Relaxed surfaces of Ca2TcC2 (Pnma)

Miller indices refer to the conventional cell with roughly a = 6.7 Å, b = 5.1 Å, c = 10.1 Å. A slab's termination, or an adsorbate's site, needn't be the most stable one. Unless it was free, the lattice is the bulk crystal's, which may come from another functional.

A (011) slab (24 C, 24 Ca and 12 Tc atoms), relaxed in PBEsol:
60
Lattice="6.6723 0 0 0 11.3587 0 0 0 28.3996" pbc="T T F"
Ca 6.021 0.867 7.655
Ca 3.987 6.546 7.655
C 4.729 2.646 8.506
C 5.28 8.325 8.506
Ca 2.237 3.15 8.811
Ca 1.099 8.829 8.811
Tc 5.21 4.26 9.116
Tc 4.798 9.939 9.116
C 0.365 4.904 9.537
C 2.972 10.583 9.537
C 3.636 5.237 9.654
C 6.373 10.916 9.654
Tc 1.496 0.329 9.968
Tc 1.84 6.009 9.968
Ca 4.493 1.248 10.62
Ca 5.516 6.928 10.62
C 1.918 1.854 10.887
C 1.418 7.533 10.887
Ca 0.265 3.604 11.726
Ca 3.071 9.283 11.726
Ca 3.609 4.335 12.073
Ca 6.399 10.015 12.073
C 4.717 0.364 12.961
C 5.291 6.044 12.961
Ca 2.108 0.986 13.273
Ca 1.228 6.665 13.273
Tc 5.106 1.949 13.76
Tc 4.903 7.629 13.76
C 0.224 2.699 14.136
C 3.113 8.378 14.136
C 3.56 2.981 14.264
C 6.449 8.66 14.264
Tc 1.769 3.73 14.64
Tc 1.567 9.409 14.64
Ca 5.444 4.694 15.127
Ca 4.564 10.373 15.127
C 1.381 5.315 15.439
C 1.955 10.994 15.439
Ca 0.273 1.344 16.327
Ca 3.063 7.023 16.327
Ca 3.601 2.076 16.674
Ca 6.407 7.755 16.674
C 5.255 3.826 17.513
C 4.754 9.505 17.513
Ca 1.157 4.431 17.779
Ca 2.18 10.11 17.779
Tc 4.832 5.35 18.432
Tc 5.176 11.029 18.432
C 0.299 0.442 18.746
C 3.037 6.122 18.746
C 3.701 0.776 18.863
C 6.308 6.455 18.863
Tc 1.874 1.42 19.283
Tc 1.462 7.099 19.283
Ca 5.573 2.529 19.589
Ca 4.435 8.209 19.589
C 1.393 3.034 19.894
C 1.944 8.713 19.894
Ca 2.685 4.812 20.744
Ca 0.651 10.492 20.744

A (010) slab (24 C, 24 Ca and 12 Tc atoms), relaxed in PBEsol:
60
Lattice="6.6723 0 0 0 10.1397 0 0 0 27.8178" pbc="T T F"
Tc 5.142 1.51 7.498
C 0.286 2.394 7.523
C 3.622 2.676 7.523
Tc 1.805 3.56 7.498
C 1.339 5.33 7.453
C 4.675 9.879 7.453
Ca 2.168 0.565 7.621
Ca 5.505 4.505 7.621
Ca 3.01 7.175 7.637
Ca 6.346 8.035 7.637
Tc 4.897 6.604 9.977
Tc 1.561 8.606 9.977
C 1.96 0.239 10.085
Ca 0.244 2.18 10.071
Ca 3.58 2.89 10.071
C 5.296 4.831 10.085
Ca 1.223 5.512 10.079
C 3.103 7.452 10.055
C 6.439 7.758 10.055
Ca 4.559 9.697 10.079
Ca 2.107 0.478 12.642
Ca 5.443 4.592 12.642
C 1.378 5.311 12.621
Ca 3.081 7.239 12.614
Ca 6.417 7.971 12.614
C 4.714 9.899 12.621
Tc 5.105 1.534 12.665
C 0.222 2.384 12.65
C 3.558 2.685 12.65
Tc 1.769 3.536 12.665
C 1.958 0.241 15.197
Ca 0.255 2.169 15.203
Ca 3.591 2.901 15.203
C 5.294 4.829 15.197
Ca 1.229 5.548 15.176
Tc 4.903 6.604 15.152
C 3.114 7.454 15.168
C 6.45 7.755 15.168
Tc 1.567 8.606 15.152
Ca 4.566 9.662 15.176
Ca 2.113 0.442 17.739
Ca 5.449 4.628 17.739
C 1.376 5.309 17.733
Ca 3.092 7.25 17.746
Ca 6.428 7.96 17.746
C 4.712 9.901 17.733
Tc 5.111 1.534 17.84
C 0.233 2.382 17.762
C 3.569 2.688 17.762
Tc 1.775 3.536 17.84
Ca 0.326 2.105 20.181
Ca 3.663 2.965 20.181
Ca 1.168 5.635 20.196
Ca 4.504 9.574 20.196
Tc 4.867 6.58 20.32
C 3.05 7.464 20.294
C 6.386 7.746 20.294
Tc 1.531 8.63 20.32
C 1.997 0.26 20.364
C 5.333 4.809 20.364

A (101) slab (16 C, 16 Ca and 8 Tc atoms), relaxed in PBEsol:
40
Lattice="5.1191 0 0 0 12.1381 0 0 0 25.2373" pbc="T T F"
Tc 1.28 10.672 7.585
Ca 3.839 0.239 8.282
C 1.28 0.269 8.29
Ca 1.28 6.409 8.35
C 1.28 3.741 8.662
Ca 3.839 4.004 8.662
C 3.839 6.538 8.696
C 1.28 9.52 8.922
Ca 3.839 9.148 8.996
Tc 1.28 2.01 9.267
Tc 3.839 6.462 10.527
Ca 1.28 11.407 10.658
C 3.839 11.306 10.759
Ca 3.839 1.756 11.245
C 1.28 1.87 11.172
Ca 1.28 4.542 11.246
C 3.839 4.75 11.223
C 3.839 8.235 11.439
Ca 1.28 8.079 11.513
Tc 3.839 10.036 12.079
Tc 1.28 2.102 13.158
Ca 3.839 4.059 13.725
C 1.28 3.903 13.798
C 1.28 7.388 14.014
Ca 3.839 7.596 13.991
Ca 1.28 10.382 13.993
C 3.839 10.268 14.065
C 1.28 0.832 14.478
Ca 3.839 0.732 14.579
Tc 1.28 5.676 14.71
Tc 3.839 10.128 15.97
Ca 1.28 2.991 16.241
C 3.839 2.618 16.315
C 1.28 5.6 16.541
Ca 1.28 8.134 16.575
C 3.839 8.397 16.575
Ca 3.839 5.729 16.888
C 3.839 11.869 16.947
Ca 1.28 11.899 16.955
Tc 3.839 1.466 17.653

A (112) slab (32 C, 32 Ca and 16 Tc atoms), relaxed in PBEsol:
80
Lattice="8.4098 0 0 -2.1777 12.9922 0 0 0 27.7244" pbc="T T F"
Ca 0.293 5.205 8.165
C 8.101 1.538 8.256
Ca 3.605 2.006 8.332
Tc 6.789 2.819 8.307
Tc 1.019 0.192 8.429
C -1.109 7.286 8.605
C 2.355 3.941 8.833
Ca 2.831 7.776 8.827
Ca 6.046 9.4 8.943
C 6.444 11.684 8.882
Ca 0.87 10.908 9.266
C 7.16 3.894 9.657
Ca 5.619 5.909 9.735
Ca 4.39 12.951 9.715
C 2.308 0.433 9.831
Tc 0.055 7.844 9.876
Tc 2.674 5.025 10.222
C 1.409 6.46 10.205
Ca 0.773 2.455 10.385
C 4.302 8.715 10.488
C -0.377 9.484 10.695
Tc 3.679 0.23 11.203
C 2.664 11.661 11.169
Ca 5.603 2.729 11.318
Ca -1.535 11.912 11.408
Tc 4.011 10.258 11.469
C 4.154 4.935 11.568
Ca -0.138 5.343 11.898
C 7.706 1.2 12.053
Ca 2.942 7.243 12.239
Ca 6.389 8.297 12.302
C 3.944 1.326 12.622
Ca 1.066 10.237 12.662
C 5.22 10.571 12.932
Tc 5.332 5.264 13.017
Ca 2.56 3.534 13.063
Tc 7.987 2.415 13.385
C 6.739 3.888 13.365
Ca 3.849 12.754 13.378
C 1.256 6.157 13.849
C 4.976 6.835 13.876
Ca 2.383 0.238 14.347
Tc -1.755 10.577 14.34
C -0.507 9.104 14.359
Tc 0.9 7.728 14.707
Ca 3.672 9.458 14.662
C 1.013 2.421 14.793
Ca 5.167 2.755 15.062
C 2.289 11.666 15.103
Ca -0.156 4.695 15.422
Ca 3.29 5.75 15.485
C -1.474 11.792 15.672
Ca 6.37 7.649 15.826
C 2.078 8.058 16.157
Ca 7.767 1.08 16.316
Tc 2.221 2.734 16.255
Ca 0.629 10.263 16.407
Tc 2.553 12.762 16.522
C 3.568 1.332 16.556
C 6.609 3.508 17.03
C 1.93 4.277 17.236
Ca 5.459 10.537 17.339
C 4.823 6.532 17.519
Tc 3.558 7.967 17.503
Tc 6.177 5.148 17.848
C 3.924 12.56 17.894
Ca 1.842 0.041 18.009
Ca 0.613 7.083 17.99
C -0.928 9.098 18.067
Ca 5.363 2.084 18.459
C -0.212 1.309 18.842
Ca 0.186 3.592 18.782
Ca 3.401 5.216 18.898
C 3.877 9.051 18.892
C 7.341 5.706 19.119
Tc 5.213 12.8 19.295
Tc -0.556 10.173 19.418
Ca 2.627 10.987 19.392
C -1.868 11.454 19.469
Ca 5.939 7.787 19.56
